Relaxed structures from a DFT study of Br on Ge's site in GeSi3 (P-4m2)

They can include metastable forms and reference structures, such as a clean host or a free molecule. Learned potentials proposed many of the starting structures, and made any amorphous part.

A periodic cell (BrGe11Si36, charge +3), relaxed in r2SCAN:
48
Lattice="-3.8855 -7.7711 -5.4926 3.8855 -7.7711 5.4926 -7.7711 3.8855 5.4926" pbc="T T T"
Si -5.878 -5.845 -2.712
Si -1.964 -11.655 -1.391
Si -5.824 -7.77 -1.369
Si -1.948 -7.779 -1.364
Si -5.82 -3.869 -1.414
Si -1.982 -3.89 -1.405
Ge -3.896 -11.64 0.002
Ge -3.89 -7.772 0.023
Ge -7.749 -3.894 0.048
Ge -3.904 -3.905 0.015
Si -3.871 -9.72 1.401
Si -0.015 -9.701 1.409
Si -7.757 -5.856 1.397
Si -3.888 -5.837 1.407
Si -0.019 -5.841 1.403
Si -3.906 -1.97 1.402
Si -7.751 -1.925 1.39
Si -0.004 -13.37 1.573
Si -0.013 -2.17 1.574
Si -5.845 -9.665 2.714
Si -5.826 -5.823 2.74
Si -1.95 -5.819 2.74
Si -1.947 -9.706 2.755
Si -9.664 -5.809 2.773
Si -9.66 -1.978 2.769
Si -5.837 -1.949 2.754
Si -1.999 -1.913 2.774
Si -5.585 -11.653 3.905
Si 1.703 -7.771 3.91
Si -5.795 -7.755 4.078
Si -1.934 -7.759 4.069
Si -5.83 -3.892 4.07
Si -1.925 -3.893 4.076
Si -5.813 -0.013 4.086
Ge -7.751 -7.742 5.447
Ge -7.777 -0.028 5.449
Ge -3.869 -7.77 5.489
Ge -0.026 -7.782 5.545
Ge -7.749 -3.888 5.489
Ge -3.888 -3.875 5.454
Ge -3.891 -0.005 5.498
Si -3.873 -5.811 6.844
Si 0.005 -5.805 6.873
Si -3.886 -1.96 6.859
Si -5.805 -5.874 8.195
Si -1.953 -5.875 8.205
Si -5.817 -1.892 8.199
Br -3.877 -3.893 10.943

A periodic cell (BrGe11Si36, charge -1), relaxed in r2SCAN:
48
Lattice="-3.8855 -7.7711 -5.4926 3.8855 -7.7711 5.4926 -7.7711 3.8855 5.4926" pbc="T T T"
Br -3.74 -7.754 -5.239
Si -1.926 -9.746 -2.707
Si -5.857 -5.807 -2.692
Si -1.914 -5.8 -2.705
Si -1.974 -11.685 -1.413
Si -5.816 -7.765 -1.393
Si -1.917 -7.765 -1.428
Si -5.82 -3.872 -1.375
Si -1.961 -3.862 -1.398
Ge -3.89 -11.654 0.024
Ge -0.036 -11.669 -0.049
Ge -3.845 -7.757 -0.004
Ge -7.769 -3.877 0.006
Ge -3.872 -3.883 0.031
Si -3.854 -9.699 1.401
Si 0.009 -9.739 1.382
Si -7.791 -5.837 1.39
Si -3.867 -5.827 1.414
Si 0.011 -5.824 1.384
Si -7.795 -1.919 1.385
Si -3.89 -1.949 1.421
Si -0.015 -13.376 1.555
Si -0.031 -2.189 1.572
Si -5.818 -9.664 2.68
Si -5.837 -5.827 2.732
Si -5.847 -1.941 2.735
Si -1.911 -9.719 2.76
Si -1.91 -5.83 2.762
Si -1.986 -1.96 2.81
Si 1.035 -7.777 3.397
Si -5.581 -11.645 3.829
Si -5.852 -7.77 4.068
Si -1.885 -7.777 4.09
Si -5.84 -3.883 4.058
Si -1.957 -3.901 4.121
Si -5.842 0.008 4.055
Ge -3.89 -7.779 5.44
Ge 0.03 -7.783 5.546
Ge -7.751 -3.893 5.5
Ge -3.912 -3.9 5.5
Ge -7.789 0.001 5.453
Ge -3.897 0.001 5.471
Si -3.907 -5.862 6.857
Si 0.011 -5.828 6.902
Si -3.894 -1.936 6.862
Si -5.828 -5.891 8.182
Si -1.948 -5.854 8.176
Si -5.825 -1.884 8.178

A periodic cell (BrGe11Si36, charge -1, atomic moments summing to 0.8 μB), relaxed in r2SCAN:
48
Lattice="-3.8855 -7.7711 -5.4926 3.8855 -7.7711 5.4926 -7.7711 3.8855 5.4926" pbc="T T T"
Br -3.937 -7.774 -4.689
Si -5.884 -5.768 -2.676
Si -1.922 -7.757 -1.45
Si -1.931 -11.723 -1.398
Si -5.816 -7.765 -1.421
Si -5.898 -3.845 -1.354
Si -1.947 -3.831 -1.379
Ge -3.872 -11.665 0.004
Ge -3.851 -7.758 -0.038
Ge -7.899 -3.861 -0.038
Ge -3.901 -3.879 0.004
Si -0.007 -9.748 1.331
Si -0.003 -5.805 1.338
Si -3.866 -9.691 1.355
Si -7.794 -5.819 1.357
Si -3.878 -5.826 1.382
Si -7.792 -1.919 1.358
Si -3.87 -1.94 1.379
Si 0.007 -13.233 1.683
Si -0.002 -2.27 1.665
Si -5.802 -9.714 2.662
Si -1.932 -9.729 2.718
Si -5.84 -5.825 2.706
Si -1.924 -5.826 2.724
Si -5.835 -1.93 2.703
Si -9.654 -5.886 2.814
Si -2 -1.999 2.826
Si -9.64 -1.866 2.81
Si -5.882 -11.648 3.929
Si 1.902 -7.801 3.874
Si -5.81 -7.791 4.011
Si -1.887 -7.784 4.039
Si -5.832 -3.879 4.047
Si -5.817 0.026 4.021
Si -1.968 -3.932 4.13
Ge -7.742 -7.796 5.428
Ge -3.862 -7.776 5.418
Ge 0.089 -7.789 5.428
Ge -7.752 0.026 5.442
Ge -7.765 -3.882 5.477
Ge -3.918 -3.912 5.506
Ge -3.891 0.005 5.457
Si 0.031 -5.86 6.846
Si -3.881 -1.932 6.849
Si -3.88 -5.877 6.854
Si -5.838 -5.88 8.152
Si -1.91 -5.822 8.163
Si -5.836 -1.938 8.169

A periodic cell (BrGe11Si36, atomic moments summing to 0.4 μB), relaxed in r2SCAN:
48
Lattice="-3.8855 -7.7711 -5.4926 3.8855 -7.7711 5.4926 -7.7711 3.8855 5.4926" pbc="T T T"
Si -1.929 -9.745 -2.705
Si -5.885 -5.82 -2.71
Si -1.915 -5.794 -2.705
Si -1.984 -11.702 -1.413
Si -5.845 -7.768 -1.398
Si -1.938 -7.766 -1.432
Si -5.818 -3.873 -1.397
Si -1.97 -3.85 -1.399
Ge -0.04 -11.681 -0.052
Ge -3.871 -7.754 -0.022
Ge -7.751 -3.877 -0.003
Ge -3.886 -3.885 0.017
Br -11.307 -3.865 0.277
Si -0.034 -9.745 1.345
Si -3.885 -9.696 1.374
Si -7.803 -5.832 1.384
Si -3.896 -5.828 1.398
Si -0.03 -5.811 1.353
Si -7.8 -1.923 1.378
Si -3.912 -1.942 1.389
Si -0.021 -13.354 1.592
Si -0.038 -2.2 1.607
Si -5.842 -9.671 2.669
Si -1.947 -9.718 2.733
Si -5.853 -5.823 2.728
Si -1.946 -5.821 2.738
Si -5.857 -1.939 2.73
Si -2.016 -1.952 2.789
Si -5.556 -11.647 3.818
Si 1.704 -7.79 3.853
Si -5.865 -7.773 4.053
Si -1.96 -7.775 4.065
Si -5.842 -3.883 4.06
Si -1.971 -3.895 4.102
Si -5.852 0.006 4.06
Ge -3.922 -7.772 5.452
Ge -0.009 -7.784 5.475
Ge -7.771 -3.89 5.479
Ge -3.916 -3.898 5.494
Ge -0.023 -3.887 5.5
Ge -7.798 0.019 5.453
Ge -3.915 0.002 5.479
Si -3.925 -5.85 6.861
Si -0.01 -5.841 6.868
Si -3.921 -1.943 6.862
Si -5.874 -5.87 8.166
Si -1.962 -5.862 8.172
Si -5.872 -1.927 8.175

A periodic cell (BrGe11Si36, charge +2, atomic moments summing to 0.3 μB), relaxed in r2SCAN:
48
Lattice="-3.8855 -7.7711 -5.4926 3.8855 -7.7711 5.4926 -7.7711 3.8855 5.4926" pbc="T T T"
Si -5.879 -5.824 -2.705
Si -1.957 -11.656 -1.39
Si -5.822 -7.762 -1.381
Si -1.928 -7.763 -1.385
Si -5.838 -3.865 -1.392
Si -1.971 -3.876 -1.385
Ge -3.892 -11.64 0.005
Ge -3.872 -7.76 0.001
Ge -3.902 -3.895 0.02
Ge -7.77 -3.885 0.051
Si -3.863 -9.702 1.389
Si -0.006 -9.719 1.399
Si -7.768 -5.852 1.402
Si -3.884 -5.832 1.405
Si -0.008 -5.835 1.399
Si -3.905 -1.96 1.402
Si -7.764 -1.914 1.396
Si -0.011 -13.315 1.614
Si -0.02 -2.193 1.591
Si -5.827 -9.662 2.695
Si -1.938 -9.713 2.75
Si -5.826 -5.822 2.739
Si -1.941 -5.813 2.742
Si -5.838 -1.944 2.75
Si -9.676 -5.814 2.78
Si -9.666 -1.942 2.781
Si -2.002 -1.922 2.781
Si -5.592 -11.657 3.879
Si 1.759 -7.777 3.911
Si -5.8 -7.76 4.072
Si -1.918 -7.761 4.062
Si -5.822 -3.888 4.073
Si -1.934 -3.887 4.087
Si -5.819 -0.008 4.083
Ge -7.755 -7.756 5.447
Ge -3.861 -7.773 5.471
Ge 0.006 -7.78 5.525
Ge -7.742 -3.889 5.495
Ge -3.886 -3.885 5.474
Ge -7.773 -0.017 5.458
Ge -3.889 -0.001 5.492
Si -3.879 -5.832 6.85
Si 0.01 -5.813 6.873
Si -3.884 -1.95 6.861
Si -5.811 -5.881 8.192
Si -1.945 -5.879 8.19
Si -5.815 -1.893 8.201
Br -3.873 -3.925 10.837

A periodic cell (BrGe11Si36, charge +3), relaxed in r2SCAN:
48
Lattice="-3.8855 -7.7711 -5.4926 3.8855 -7.7711 5.4926 -7.7711 3.8855 5.4926" pbc="T T T"
Si -5.87 -5.809 -2.698
Si -1.959 -11.644 -1.383
Si -1.951 -7.753 -1.367
Si -5.815 -7.742 -1.364
Si -5.823 -3.832 -1.386
Si -1.971 -3.848 -1.378
Ge -3.887 -11.624 0.013
Ge -7.769 -7.744 0.011
Ge -3.883 -7.741 0.03
Ge -3.899 -3.877 0.03
Ge -7.764 -3.866 0.057
Si -3.865 -9.692 1.403
Si -0.012 -9.681 1.411
Si -7.754 -5.826 1.409
Si -3.883 -5.809 1.42
Si -0.011 -5.843 1.416
Si -7.747 -1.895 1.399
Si -3.898 -1.938 1.41
Si 0.009 -13.251 1.644
Si -0.009 -2.192 1.598
Si -5.831 -9.639 2.724
Si -1.942 -9.685 2.758
Si -9.662 -5.794 2.785
Si -5.821 -5.789 2.756
Si -1.942 -5.798 2.754
Si -9.647 -1.935 2.789
Si -5.83 -1.911 2.76
Si -1.993 -1.894 2.785
Si -5.61 -11.636 3.916
Si 1.749 -7.759 3.929
Si -5.787 -7.727 4.086
Si -1.931 -7.74 4.079
Si -5.822 -3.853 4.082
Si -1.924 -3.872 4.095
Si -5.809 0.022 4.098
Ge -7.747 -7.717 5.446
Ge -0.01 -7.763 5.535
Ge -3.861 -7.742 5.498
Ge -7.752 -3.873 5.483
Ge -3.885 -3.851 5.476
Ge -7.767 -0.033 5.467
Si -3.869 -5.79 6.859
Si 0.023 -5.797 6.871
Si -3.875 -1.925 6.869
Si -5.811 -5.852 8.195
Si -1.932 -5.853 8.196
Si -5.809 -1.882 8.208
Br -3.877 -3.923 10.852

A periodic cell (BrGe11Si36, atomic moments summing to 0.3 μB), relaxed in r2SCAN:
48
Lattice="-3.8855 -7.7711 -5.4926 3.8855 -7.7711 5.4926 -7.7711 3.8855 5.4926" pbc="T T T"
Si -5.864 -5.829 -2.705
Si -1.969 -11.703 -1.413
Si -5.826 -7.782 -1.402
Si -1.92 -7.785 -1.43
Si -5.817 -3.886 -1.391
Si -1.965 -3.881 -1.4
Ge -3.855 -7.771 -0.022
Ge -7.757 -3.896 0.001
Ge -3.879 -3.907 0.02
Br -11.409 -3.882 0.225
Si -0.004 -9.761 1.357
Si -3.857 -9.71 1.377
Si -7.783 -5.852 1.385
Si -3.873 -5.848 1.402
Si -0.008 -5.828 1.355
Si -3.897 -1.974 1.404
Si -7.783 -1.939 1.377
Si -0.011 -13.382 1.574
Si -0.029 -2.211 1.587
Si -5.818 -9.686 2.669
Si -1.922 -9.733 2.74
Si -5.832 -5.842 2.728
Si -1.922 -5.838 2.745
Si -5.845 -1.958 2.735
Si -9.689 -5.871 2.778
Si -1.995 -1.971 2.792
Si -9.673 -1.935 2.78
Si 1.45 -7.801 3.683
Si -5.573 -11.662 3.831
Si -5.852 -7.79 4.054
Si -1.933 -7.791 4.074
Si -5.83 -3.902 4.06
Si -1.956 -3.912 4.106
Si -5.837 -0.012 4.058
Ge -7.799 -7.808 5.441
Ge -3.905 -7.793 5.445
Ge -7.788 -0.004 5.446
Ge -0.01 -7.801 5.524
Ge -7.751 -3.909 5.486
Ge -3.904 -3.914 5.491
Ge -0.007 -3.897 5.501
Ge -3.897 -0.013 5.473
Si -3.895 -5.87 6.851
Si 0.01 -5.841 6.881
Si -3.891 -1.958 6.854
Si -5.834 -5.914 8.16
Si -1.944 -5.875 8.176
Si -5.838 -1.908 8.159

A periodic cell (BrGe11Si36, charge -1), relaxed in r2SCAN:
48
Lattice="-3.8855 -7.7711 -5.4926 3.8855 -7.7711 5.4926 -7.7711 3.8855 5.4926" pbc="T T T"
Br -3.817 -7.782 -5.155
Si -1.904 -9.755 -2.693
Si -5.851 -5.82 -2.682
Si -1.897 -5.806 -2.674
Si -1.956 -11.69 -1.391
Si -5.792 -7.777 -1.384
Si -1.89 -7.777 -1.412
Si -5.825 -3.888 -1.366
Si -1.937 -3.874 -1.368
Ge -3.883 -11.668 0.034
Ge -0.022 -11.685 -0.024
Ge -3.82 -7.776 0
Ge -7.769 -3.884 0.021
Ge -3.867 -3.891 0.035
Si -3.841 -9.711 1.411
Si 0.033 -9.733 1.415
Si -7.771 -5.849 1.4
Si -3.849 -5.842 1.411
Si 0.035 -5.849 1.406
Si -3.877 -1.954 1.417
Si -7.79 -1.93 1.402
Si -0.004 -13.368 1.591
Si -0.011 -2.172 1.588
Si -5.8 -9.68 2.685
Si -5.816 -5.84 2.739
Si -5.832 -1.955 2.745
Si -1.901 -9.727 2.772
Si -1.9 -5.849 2.764
Si -1.975 -1.974 2.818
Si 1.187 -7.788 3.472
Si -5.538 -11.664 3.806
Si -5.844 -7.786 4.078
Si -1.908 -7.787 4.099
Si -5.824 -3.899 4.067
Si -1.948 -3.917 4.123
Si -5.827 -0.01 4.071
Ge -3.89 -7.795 5.453
Ge 0.028 -7.792 5.523
Ge -7.729 -3.904 5.514
Ge -3.899 -3.913 5.51
Ge -7.763 0.008 5.482
Ge -3.874 -0.009 5.475
Si -3.885 -5.878 6.862
Si 0.022 -5.85 6.906
Si -3.87 -1.943 6.865
Si -5.794 -5.91 8.198
Si -1.929 -5.88 8.182
Si -5.796 -1.887 8.19

A periodic cell (BrGe11Si36, charge -1), relaxed in r2SCAN:
48
Lattice="-3.8855 -7.7711 -5.4926 3.8855 -7.7711 5.4926 -7.7711 3.8855 5.4926" pbc="T T T"
Si -1.931 -9.761 -2.66
Si -5.914 -5.828 -2.709
Si -1.914 -5.761 -2.662
Si -2.003 -11.734 -1.403
Si -5.873 -7.765 -1.381
Si -1.961 -7.757 -1.42
Si -5.805 -3.874 -1.399
Si -1.963 -3.806 -1.388
Ge -0.069 -11.698 -0.032
Ge -3.898 -7.757 -0.004
Ge -0.032 -7.766 0
Ge -7.716 -3.868 0.01
Ge -3.879 -3.876 0.025
Ge -0.041 -3.833 -0.015
Br -11.062 -3.849 0.482
Si -0.059 -9.746 1.347
Si -3.929 -9.702 1.398
Si -7.817 -5.822 1.407
Si -3.925 -5.821 1.407
Si -0.058 -5.796 1.366
Si -7.809 -1.913 1.399
Si -3.93 -1.912 1.376
Si -0.017 -13.341 1.645
Si -0.031 -2.188 1.652
Si -5.887 -9.67 2.701
Si -1.976 -9.713 2.734
Si 1.844 -9.688 2.707
Si 1.835 -5.882 2.735
Si -1.98 -5.817 2.742
Si -5.862 -1.921 2.744
Si -5.871 -5.82 2.753
Si -2.037 -1.938 2.789
Si -5.533 -11.643 3.842
Si 1.996 -7.797 4.037
Si -5.883 -7.772 4.084
Si -1.964 -7.771 4.072
Si -5.863 -3.871 4.074
Si -1.998 -3.887 4.106
Si -5.867 0.021 4.084
Ge 0.035 -7.777 5.403
Ge -3.926 -7.764 5.469
Ge -3.937 -3.887 5.514
Ge -0.047 -3.882 5.509
Ge -3.936 0.003 5.511
Si -0.043 -5.859 6.854
Si -3.97 -5.844 6.886
Si -3.978 -1.939 6.903
Si -1.989 -5.853 8.188

A periodic cell (BrGe23Si72, charge -1), relaxed in r2SCAN:
96
Lattice="7.7711 0 -10.9852 3.8855 11.6566 -5.4926 7.7711 3.8855 10.9852" pbc="T T T"
Si 9.723 7.761 -12.376
Si 13.584 11.648 -12.403
Si 9.696 11.662 -12.367
Ge 7.779 7.757 -10.991
Ge 11.662 7.767 -10.978
Ge 11.654 11.659 -10.981
Si 7.773 5.823 -9.576
Si 11.66 5.829 -9.575
Si 7.775 9.701 -9.592
Si 11.658 9.718 -9.578
Si 15.561 13.594 -9.58
Si 7.754 2.169 -9.401
Si 9.707 9.716 -8.251
Si 9.74 1.965 -8.2
Si 9.715 5.826 -8.24
Si 13.612 9.713 -8.25
Si 13.626 13.601 -8.232
Si 6.072 11.678 -7.136
Si 5.848 3.905 -6.884
Si 9.74 3.908 -6.867
Si 5.837 7.768 -6.903
Si 9.709 7.785 -6.918
Si 13.595 7.78 -6.91
Si 9.733 11.657 -6.895
Si 13.604 11.659 -6.907
Ge 3.901 3.886 -5.494
Ge 7.788 3.888 -5.478
Ge 11.683 3.891 -5.473
Ge 7.778 7.76 -5.497
Ge 11.643 7.772 -5.525
Ge 7.796 11.657 -5.508
Ge 11.677 11.657 -5.496
Ge 15.544 11.654 -5.499
Br 4.072 11.668 -5.221
Si 7.787 1.945 -4.07
Si 3.894 1.957 -4.083
Si 3.905 5.825 -4.087
Si 7.798 5.834 -4.07
Si 11.687 5.846 -4.084
Si 7.761 9.715 -4.101
Si 11.659 9.711 -4.11
Si 15.545 9.716 -4.094
Si 11.648 13.604 -4.093
Si 15.532 13.582 -4.069
Si 3.844 9.473 -3.897
Si 1.956 5.839 -2.763
Si 13.632 5.886 -2.778
Si 9.717 9.711 -2.765
Si 13.596 9.717 -2.76
Si 9.708 13.59 -2.757
Si 5.832 1.942 -2.741
Si 5.841 5.82 -2.744
Si 9.752 5.811 -2.74
Si 5.843 9.682 -2.718
Si 13.585 13.595 -2.745
Si 17.43 13.582 -2.695
Si 12.766 3.894 -1.999
Si 1.938 3.901 -1.415
Si 5.816 3.887 -1.399
Si 9.749 3.88 -1.383
Si 5.841 7.75 -1.382
Si 9.709 7.769 -1.42
Si 13.588 7.787 -1.409
Si 9.699 11.653 -1.419
Si 13.598 11.655 -1.411
Ge 3.871 3.89 -0.008
Ge 7.767 3.877 -0.018
Ge 7.787 7.755 0.009
Ge 11.647 7.778 -0.009
Ge 15.531 7.788 -0.027
Ge 7.751 11.656 -0.024
Ge 11.65 11.651 -0.017
Ge 15.524 15.54 0.02
Ge 11.648 3.88 0.074
Si 3.875 1.947 1.394
Si 7.774 5.817 1.403
Si 11.65 5.851 1.416
Si 7.773 9.719 1.389
Si 11.657 9.723 1.401
Si 11.662 13.595 1.388
Si 5.838 5.828 2.742
Si 9.714 9.711 2.736
Si 13.604 9.702 2.737
Si 9.734 13.54 2.715
Si 13.608 13.569 2.7
Si 9.71 5.827 2.751
Si 13.557 5.845 2.785
Si 5.82 3.886 4.074
Si 9.715 3.887 4.089
Si 9.721 7.777 4.084
Si 9.714 11.647 4.087
Ge 7.764 3.882 5.48
Ge 7.772 7.778 5.473
Ge 11.656 11.625 5.467
Si 7.778 5.842 6.87
Si 9.72 5.876 8.188

A periodic cell (BrGe23Si72, charge +2, atomic moments summing to 0.3 μB), relaxed in r2SCAN:
96
Lattice="7.7711 0 -10.9852 3.8855 11.6566 -5.4926 7.7711 3.8855 10.9852" pbc="T T T"
Si 9.719 7.765 -12.377
Si 9.711 11.662 -12.357
Si 13.584 11.659 -12.363
Ge 11.656 7.778 -10.981
Ge 11.65 11.66 -10.965
Si 11.655 5.844 -9.572
Si 7.771 5.85 -9.571
Si 7.788 9.716 -9.591
Si 11.654 9.717 -9.573
Si 15.52 13.603 -9.591
Si 7.762 2.268 -9.358
Si 9.757 1.943 -8.206
Si 9.712 5.83 -8.241
Si 9.711 9.712 -8.237
Si 13.597 9.715 -8.241
Si 13.596 13.597 -8.234
Si 6.062 11.662 -7.089
Si 5.832 3.904 -6.879
Si 9.713 3.91 -6.875
Si 5.845 7.759 -6.891
Si 9.714 7.775 -6.897
Si 13.594 7.777 -6.899
Si 9.714 11.658 -6.9
Si 13.585 11.657 -6.897
Ge 7.772 3.888 -5.483
Ge 11.663 3.891 -5.487
Ge 7.781 7.761 -5.495
Ge 11.656 7.782 -5.503
Ge 15.522 11.646 -5.496
Ge 7.789 11.659 -5.459
Ge 11.651 11.657 -5.488
Si 3.897 1.945 -4.087
Si 7.767 1.953 -4.078
Si 3.89 5.813 -4.077
Si 7.769 5.834 -4.082
Si 11.636 5.845 -4.099
Si 7.779 9.699 -4.09
Si 11.651 9.719 -4.091
Si 15.536 9.715 -4.087
Si 11.652 13.605 -4.092
Si 15.524 13.587 -4.094
Si 3.877 9.429 -3.881
Si 13.599 5.881 -2.785
Si 13.593 9.72 -2.755
Si 17.481 9.722 -2.758
Si 5.826 1.947 -2.738
Si 5.83 5.826 -2.744
Si 9.712 5.834 -2.743
Si 5.868 9.714 -2.713
Si 9.717 9.714 -2.745
Si 13.588 13.598 -2.749
Si 17.429 13.609 -2.715
Si 13.374 3.893 -1.579
Si 1.966 3.906 -1.4
Si 5.832 3.89 -1.397
Si 9.701 3.891 -1.41
Si 5.829 7.757 -1.384
Si 9.697 7.777 -1.402
Si 13.571 7.791 -1.399
Si 9.706 11.66 -1.406
Si 13.593 11.66 -1.407
Ge 3.895 3.907 0.004
Ge 7.769 3.891 0.01
Ge 11.628 3.891 0.033
Ge 7.772 7.769 0.013
Ge 11.635 7.79 -0.005
Ge 15.537 7.821 -0.046
Ge 7.771 11.649 -0.002
Ge 11.651 11.65 -0.014
Ge 15.536 11.66 -0.014
Si 3.895 1.971 1.401
Si 7.768 5.832 1.414
Si 11.637 5.86 1.398
Si 7.766 9.718 1.408
Si 11.652 9.727 1.405
Si 11.651 13.606 1.374
Si 5.832 1.944 2.747
Si 5.826 5.831 2.747
Si 9.711 9.707 2.739
Si 13.595 9.706 2.738
Si 9.712 13.55 2.712
Si 13.594 13.548 2.704
Si 9.708 5.827 2.752
Si 13.542 5.827 2.779
Si 5.819 3.892 4.085
Si 9.713 3.885 4.084
Si 9.71 7.776 4.087
Si 9.688 11.643 4.094
Ge 7.766 3.886 5.471
Ge 11.639 3.886 5.495
Ge 7.766 7.785 5.477
Ge 11.647 7.764 5.489
Ge 11.651 11.607 5.456
Si 7.764 5.836 6.862
Si 9.7 5.88 8.2
Br 7.752 3.89 10.899

A periodic cell (BrGe23Si72, charge +3), relaxed in r2SCAN:
96
Lattice="7.7711 0 -10.9852 3.8855 11.6566 -5.4926 7.7711 3.8855 10.9852" pbc="T T T"
Si 9.729 7.748 -12.374
Si 9.731 11.656 -12.363
Si 13.6 11.661 -12.359
Ge 11.663 7.779 -10.975
Ge 11.665 11.655 -10.965
Si 7.783 5.843 -9.567
Si 11.671 5.833 -9.585
Si 7.8 9.714 -9.594
Si 11.667 9.713 -9.574
Si 15.525 13.604 -9.6
Si 7.779 2.206 -9.404
Si 9.772 1.938 -8.21
Si 9.733 5.834 -8.246
Si 9.724 9.707 -8.237
Si 13.609 9.712 -8.239
Si 13.605 13.595 -8.235
Si 6.094 11.661 -7.082
Si 5.846 3.904 -6.885
Si 9.71 3.911 -6.887
Si 5.862 7.76 -6.894
Si 9.724 7.767 -6.897
Si 13.606 7.771 -6.904
Si 9.741 11.657 -6.916
Si 13.593 11.652 -6.905
Ge 7.779 3.88 -5.48
Ge 11.673 3.883 -5.508
Ge 7.793 7.757 -5.492
Ge 11.67 7.781 -5.504
Ge 15.527 11.641 -5.497
Ge 7.82 11.655 -5.454
Ge 11.665 11.66 -5.486
Si 3.918 1.94 -4.108
Si 7.779 1.941 -4.083
Si 3.898 5.817 -4.077
Si 7.784 5.823 -4.087
Si 11.635 5.827 -4.117
Si 7.796 9.69 -4.096
Si 11.661 9.713 -4.098
Si 15.541 9.706 -4.093
Si 11.661 13.602 -4.095
Si 15.53 13.572 -4.099
Si 3.893 9.452 -3.902
Si 5.844 5.83 -2.751
Si 13.607 5.878 -2.791
Si 13.601 9.722 -2.757
Si 5.838 1.951 -2.744
Si 9.722 5.835 -2.744
Si 5.889 9.722 -2.712
Si 9.73 9.715 -2.747
Si 9.729 13.599 -2.746
Si 13.597 13.602 -2.749
Si 17.437 13.603 -2.715
Si 13.347 3.888 -1.588
Si 1.98 3.901 -1.401
Si 5.846 3.891 -1.409
Si 9.699 3.887 -1.422
Si 5.828 7.75 -1.388
Si 9.713 7.776 -1.409
Si 13.577 7.787 -1.408
Si 9.718 11.657 -1.413
Si 13.596 11.659 -1.415
Ge 15.547 7.813 -0.053
Ge 3.913 3.9 -0.002
Ge 7.776 3.889 0.007
Ge 11.619 3.885 0.039
Ge 7.783 7.776 0.001
Ge 11.647 7.786 -0.004
Ge 7.792 11.649 0
Ge 11.658 11.648 -0.012
Ge 15.532 11.655 -0.014
Si 3.91 1.965 1.394
Si 7.769 5.831 1.395
Si 11.644 5.853 1.394
Si 7.773 9.712 1.401
Si 11.653 9.72 1.401
Si 11.661 13.604 1.364
Si 5.836 5.834 2.743
Si 9.707 5.831 2.74
Si 9.715 9.709 2.74
Si 13.596 9.713 2.736
Si 9.727 13.552 2.708
Si 13.594 13.554 2.708
Si 13.555 5.821 2.773
Si 5.834 3.889 4.072
Si 9.718 3.889 4.075
Si 9.711 7.769 4.08
Si 9.689 11.643 4.089
Ge 11.66 11.623 5.443
Ge 7.775 3.887 5.468
Ge 11.65 3.883 5.482
Ge 7.773 7.78 5.481
Ge 11.65 7.776 5.477
Si 7.776 5.824 6.858
Si 9.715 5.883 8.195
Si 9.712 9.717 8.225
Br 7.775 3.887 10.972

A periodic cell (BrGe23Si72, charge +1), relaxed in r2SCAN:
96
Lattice="7.7711 0 -10.9852 3.8855 11.6566 -5.4926 7.7711 3.8855 10.9852" pbc="T T T"
Si 9.711 7.764 -12.373
Si 9.709 11.659 -12.369
Si 13.594 11.654 -12.37
Ge 11.654 7.776 -10.975
Ge 11.652 11.659 -10.973
Si 7.772 5.838 -9.568
Si 11.659 5.83 -9.579
Si 7.78 9.707 -9.588
Si 11.654 9.716 -9.574
Si 15.526 13.596 -9.587
Si 7.77 2.236 -9.361
Si 9.755 1.943 -8.2
Si 9.718 5.824 -8.236
Si 9.709 9.715 -8.232
Si 13.598 9.718 -8.234
Si 13.598 13.595 -8.228
Si 6.08 11.66 -7.096
Si 5.826 3.895 -6.883
Si 9.723 3.896 -6.873
Si 5.84 7.761 -6.893
Si 9.708 7.77 -6.898
Si 13.593 7.775 -6.898
Si 9.728 11.657 -6.892
Si 13.599 11.654 -6.888
Ge 3.879 0.001 -5.479
Ge 3.881 3.895 -5.488
Ge 7.771 3.88 -5.487
Ge 11.67 3.893 -5.476
Ge 7.774 7.762 -5.486
Ge 11.649 7.78 -5.502
Ge 7.798 11.659 -5.465
Ge 11.664 11.657 -5.479
Ge 15.54 11.654 -5.489
Si 7.768 1.943 -4.078
Si 3.897 1.951 -4.095
Si 3.884 5.823 -4.074
Si 7.776 5.82 -4.083
Si 11.646 5.843 -4.094
Si 7.773 9.704 -4.088
Si 11.653 9.711 -4.089
Si 15.538 9.709 -4.091
Si 11.652 13.601 -4.085
Si 15.528 13.591 -4.086
Si 3.881 9.426 -3.869
Si 13.599 5.876 -2.774
Si 13.597 9.724 -2.75
Si 5.823 1.946 -2.735
Si 5.833 5.837 -2.742
Si 9.717 5.836 -2.736
Si 5.865 9.709 -2.707
Si 9.713 9.713 -2.743
Si 17.478 9.726 -2.748
Si 13.59 13.603 -2.74
Si 17.439 13.599 -2.71
Si 13.365 3.89 -1.583
Si 1.951 3.901 -1.401
Si 5.828 3.893 -1.402
Si 9.697 3.887 -1.405
Si 5.835 7.761 -1.376
Si 9.711 7.775 -1.395
Si 13.588 7.789 -1.402
Si 9.705 11.654 -1.405
Si 13.598 11.659 -1.404
Ge 3.889 3.892 0.002
Ge 7.761 3.885 0.009
Ge 11.624 3.888 0.027
Ge 7.781 7.766 0.021
Ge 11.652 7.776 0.005
Ge 15.539 7.812 -0.025
Ge 7.769 11.651 0.003
Ge 11.653 11.654 -0.01
Ge 15.536 11.652 0.001
Si 3.892 1.955 1.407
Si 7.769 5.822 1.412
Si 11.639 5.838 1.409
Si 7.768 9.713 1.409
Si 11.652 9.72 1.401
Si 11.653 13.596 1.384
Si 9.713 9.709 2.746
Si 13.594 9.707 2.742
Si 9.711 13.56 2.716
Si 13.597 13.556 2.713
Si 5.829 1.944 2.755
Si 5.828 5.83 2.751
Si 9.704 5.829 2.758
Si 13.554 5.83 2.779
Si 5.826 3.889 4.091
Si 9.718 3.887 4.095
Si 9.713 7.773 4.093
Si 9.705 11.647 4.091
Ge 7.769 3.888 5.487
Ge 7.766 7.776 5.483
Ge 11.657 11.621 5.468
Si 7.771 5.834 6.88
Si 9.716 5.876 8.207
Br 7.745 3.881 10.9
